Relaxed structures from a DFT study of the aqueous equilibrium [IrCl5(H2O)]²⁻ + Cl⁻ ⇌ [IrCl6]³⁻ + H2O

They can include metastable forms and fragments. Learned potentials proposed many of the starting structures.

A dissolved species (6 Cl and 1 Ir atoms, charge -3, singlet), relaxed in B3LYP-D4 in a continuum of water:
7
pbc="F F F"
Ir 0 0 0
Cl -1.648 -1.762 -0.199
Cl 0.503 -0.723 2.253
Cl -0.503 0.723 -2.253
Cl -1.698 1.495 0.859
Cl 1.648 1.762 0.199
Cl 1.698 -1.495 -0.859

A dissolved species with 12 outer waters (6 Cl, 24 H, 1 Ir and 12 O atoms, charge -3, singlet), relaxed in B3LYP-D4 in a continuum of water:
43
pbc="F F F"
Ir 0.473 0.717 0.956
Cl -0.818 -1.085 -0.025
Cl 1.139 -0.706 2.786
Cl -0.116 2.184 -0.866
Cl -1.44 1.379 2.26
Cl 1.732 2.532 1.901
Cl 2.426 0.041 -0.273
O 1.767 -3.469 -2.723
H 2.071 -3.427 -1.788
H 1.662 -2.525 -2.973
O -1.116 0.057 -3.005
H -0.868 0.874 -2.523
H -1.259 -0.562 -2.264
O 1.545 -0.693 -3.241
H 0.589 -0.454 -3.282
H 1.814 -0.413 -2.338
O 3.015 0.694 -5.117
H 3.37 0.019 -5.713
H 2.489 0.187 -4.452
O 0.381 -3.519 1.605
H -0.188 -3.042 0.966
H 0.67 -2.781 2.185
O -1.06 -5.415 3.03
H -0.725 -6.273 2.732
H -0.542 -4.753 2.514
O -2.638 4.191 1.325
H -2.274 3.371 1.719
H -2.958 3.876 0.45
O -0.01 5.216 1.245
H -0.949 4.926 1.211
H 0.487 4.382 1.365
O 2.644 -3.159 -0.062
H 1.898 -3.415 0.524
H 2.611 -2.179 -0.055
O -3.251 2.834 -1.077
H -3.571 2.001 -0.662
H -2.285 2.681 -1.125
O 1.098 1.723 4.941
H 0.981 0.819 4.591
H 1.265 2.221 4.115
O -3.739 0.431 0.296
H -3.14 0.729 1.015
H -3.18 -0.215 -0.17

A dissolved species with 12 outer waters (6 Cl, 24 H, 1 Ir and 12 O atoms, charge -3, singlet), relaxed in B3LYP-D4 in a continuum of water:
43
pbc="F F F"
Ir -0.017 0.078 0.086
Cl -1.353 -1.768 0.877
Cl 1.649 -0.299 1.81
Cl -1.614 0.406 -1.67
Cl -1.289 1.547 1.501
Cl 1.266 1.95 -0.714
Cl 1.252 -1.362 -1.377
O 0.892 2.126 3.695
H 1.292 1.277 3.418
H 0.09 2.139 3.126
O 1.836 -4.079 0.183
H 1.527 -3.881 1.098
H 1.683 -3.235 -0.296
O 1.883 6.164 1.705
H 2.12 5.208 1.743
H 0.912 6.161 1.548
O 0.816 -3.234 2.638
H -0.035 -2.997 2.212
H 1.278 -2.37 2.604
O -0.865 4.351 -0.924
H -1.753 3.929 -0.993
H -0.249 3.598 -0.8
O -0.75 -2.701 -3.515
H -1.327 -3.12 -2.831
H -0.168 -2.128 -2.974
O -0.878 6.007 1.23
H -1.253 6.842 0.914
H -0.895 5.404 0.441
O 0.074 -5.686 -1.08
H 0.018 -6.548 -0.643
H 0.734 -5.153 -0.558
O -2.049 -3.911 -1.383
H -1.849 -3.226 -0.71
H -1.364 -4.602 -1.233
O 2.51 3.457 1.833
H 1.98 3.076 2.57
H 2.168 2.987 1.044
O -3.293 3.006 -1.083
H -3.733 3.15 -1.935
H -2.833 2.141 -1.184
O 0.751 -5.075 -3.754
H 0.269 -4.218 -3.77
H 0.566 -5.413 -2.852
